Relaxed crystal structures

SrCO3 (R3m), relaxed in r2SCAN:
{"group": "R3m", "cell": {"a": 5.129, "c": 8.451}, "sites": [["Sr", "3a", 0, 0, 0], ["C", "3a", 0, 0, 0.4431], ["O", "9b", 0.1447, -0.1447, 0.4393]]}

SrSO3 (R3m), relaxed in r2SCAN:
{"group": "R3m", "cell": {"a": 5.343, "c": 9.118}, "sites": [["Sr", "3a", 0, 0, 0], ["S", "3a", 0, 0, 0.5202], ["O", "9b", 0.1513, -0.1513, 0.4496]]}

SrCO3 (R32), relaxed in r2SCAN:
{"group": "R32", "cell": {"a": 5.142, "c": 9.501}, "sites": [["Sr", "3a", 0, 0, 0], ["C", "3b", 0, 0, 0.5], ["O", "9e", 0.2504, 0, 0.5]]}
